Relaxed point defects in Ru3Nb5O16 (P-421m)

Each is one defect in a periodic cell, named by the atoms that it adds and removes. Nearby atoms may have rearranged, and its site needn't be the most stable one. Unless it was free, the lattice is the bulk crystal's, which may come from another functional.

One O vacancy (Nb40O127Ru24, net moment 7.8 μB), relaxed in r2SCAN:
191
Lattice="9.6275 0 0 9.6275 9.6275 0 19.255 0 23.4993" pbc="T T T"
Ru 9.623 2.402 0.622
Ru 4.816 2.416 0.653
O 11.021 3.801 0.729
Ru 9.637 7.223 0.653
Ru 14.425 7.204 0.75
O 3.421 1.035 0.753
O 8.244 1.023 0.756
O 6.211 3.794 0.763
O 8.256 5.828 0.753
O 13.017 5.796 0.796
O 11.014 8.618 0.763
O 15.818 8.597 0.797
Nb 7.222 0.002 2.022
Nb 2.344 0.094 2.025
Nb 7.315 4.751 2.025
Nb 11.993 4.773 2.043
O 5.791 1.438 2.227
O 10.568 1.472 2.22
O 8.692 3.347 2.22
O 13.442 3.36 2.235
O 10.581 6.221 2.235
O 15.465 6.178 2.239
O 13.399 8.245 2.239
O 18.286 8.198 2.227
Nb 14.408 7.187 3.504
O 12.988 5.767 3.636
O 15.897 8.677 3.635
O 12.966 0.937 3.656
O 8.175 0.954 3.68
Nb 14.468 2.438 3.664
O 11.079 3.858 3.677
O 15.885 3.852 3.655
O 17.785 5.745 3.656
Nb 19.286 7.248 3.664
O 20.7 8.665 3.655
Nb 9.602 2.381 3.811
O 5.764 1.405 5.07
O 10.638 1.365 5.076
O 8.586 3.417 5.076
O 13.472 3.379 5.083
O 10.599 6.251 5.083
O 15.384 6.297 5.088
O 13.517 8.163 5.088
O 18.254 8.171 5.07
Nb 12.031 4.81 5.304
Nb 16.784 4.909 5.289
Nb 16.802 9.581 5.269
Nb 21.757 9.563 5.289
O 8.172 0.952 6.549
O 11 3.779 6.516
O 13.06 0.994 6.568
Ru 9.599 2.378 6.58
O 15.836 3.817 6.553
O 13.052 5.831 6.558
O 17.842 5.839 6.568
O 15.862 8.642 6.617
O 20.665 8.615 6.553
Ru 14.455 2.401 6.66
Ru 14.44 7.219 6.689
Ru 19.249 7.234 6.66
Ru 12.022 0.004 8.026
Ru 12.019 4.798 7.969
Ru 16.852 4.802 8.026
Ru 7.22 -0.001 8.145
O 10.633 1.41 8.086
O 13.425 3.432 8.081
O 18.259 3.412 8.086
O 15.451 6.168 8.11
O 20.28 6.205 8.081
O 23.016 8.23 8.11
O 15.457 1.396 8.151
O 18.244 8.236 8.151
Nb 14.45 2.454 9.33
Nb 19.32 2.472 9.32
Nb 19.302 7.23 9.33
Nb 24.001 7.153 9.309
O 13.013 1.02 9.602
O 17.886 1.037 9.639
O 15.882 3.812 9.629
O 20.709 3.861 9.605
O 17.868 5.792 9.602
O 22.599 5.751 9.58
O 25.422 8.574 9.608
O 20.66 8.661 9.629
Nb 16.821 4.931 10.946
Nb 21.779 9.601 10.946
Nb 26.45 9.602 10.851
O 15.387 1.43 11.032
O 10.589 1.475 11.044
O 13.517 3.359 11.048
O 18.323 3.368 11.044
O 15.37 6.239 11.026
O 20.207 6.296 11.048
O 23.087 8.149 11.026
O 18.278 8.166 11.032
Nb 21.693 4.845 11.091
O 20.701 3.853 12.447
O 12.987 0.929 12.462
O 17.795 0.947 12.501
Nb 19.18 2.332 12.463
O 15.924 3.82 12.499
O 17.777 5.767 12.462
O 22.615 5.766 12.48
O 25.492 8.644 12.472
O 20.668 8.703 12.499
Nb 14.49 2.456 12.583
Nb 19.304 7.269 12.583
Nb 24.112 7.264 12.689
O 15.454 1.39 13.878
O 20.316 1.586 13.924
O 22.991 3.329 13.899
O 18.434 3.468 13.924
O 20.177 6.143 13.899
O 25.091 6.139 13.895
O 22.987 8.243 13.895
O 27.866 8.233 13.878
Nb 16.885 0.037 14.24
Nb 11.993 0.084 14.193
Nb 16.932 4.773 14.193
Nb 21.455 4.607 14.299
O 22.56 5.712 15.349
Ru 24.014 7.166 15.349
O 17.874 1.026 15.438
O 22.742 0.995 15.395
Ru 24.091 2.398 15.446
O 25.494 3.774 15.396
O 27.47 5.894 15.395
Ru 28.874 7.243 15.446
O 25.45 8.602 15.383
O 30.25 8.646 15.396
Ru 19.667 2.819 15.528
Ru 21.518 4.67 16.769
Ru 26.471 4.854 16.824
Ru 31.33 9.623 16.824
O 20.408 1.502 16.909
O 23.016 3.339 16.906
O 18.35 3.56 16.909
O 20.187 6.168 16.906
O 24.97 6.194 16.909
O 23.042 8.122 16.909
Ru 26.469 9.62 16.92
O 15.447 1.424 16.972
O 27.9 8.227 16.972
Nb 19.341 2.492 18.139
Nb 24.072 2.45 18.218
Nb 23.955 7.107 18.239
Nb 28.926 7.224 18.218
O 22.673 0.943 18.419
O 17.892 1.044 18.384
O 25.491 3.876 18.407
O 22.56 5.712 18.406
O 27.419 5.825 18.419
O 25.443 8.595 18.421
O 30.351 8.643 18.407
O 20.713 3.865 18.457
Nb 16.851 0.003 19.661
Nb 21.644 0.058 19.831
O 20.22 1.448 19.83
O 25.043 1.465 19.814
O 27.924 3.372 19.83
Nb 26.534 4.796 19.831
O 24.994 6.271 19.839
O 32.746 8.146 19.839
O 27.94 8.195 19.814
O 23.117 3.349 19.858
O 29.824 6.269 19.858
Nb 21.672 4.824 19.986
O 27.419 0.944 21.269
O 22.672 0.95 21.261
O 25.494 3.847 21.262
O 30.263 3.787 21.263
O 27.426 5.824 21.261
O 32.315 5.839 21.272
O 30.322 8.646 21.262
O 35.17 8.694 21.251
Nb 33.78 7.304 21.434
Nb 28.807 2.331 21.475
Nb 24.101 2.406 21.467
Nb 28.881 7.252 21.467
O 20.274 1.359 22.722
O 25.098 1.386 22.745
O 23.053 3.42 22.703
O 27.835 3.426 22.722
O 25.07 6.242 22.748
O 29.896 6.205 22.703
O 32.718 8.222 22.748
O 27.862 8.25 22.745
Ru 26.463 4.825 22.837
Ru 31.288 4.813 22.768
Ru 31.301 9.614 22.837
Ru 36.097 9.621 22.859
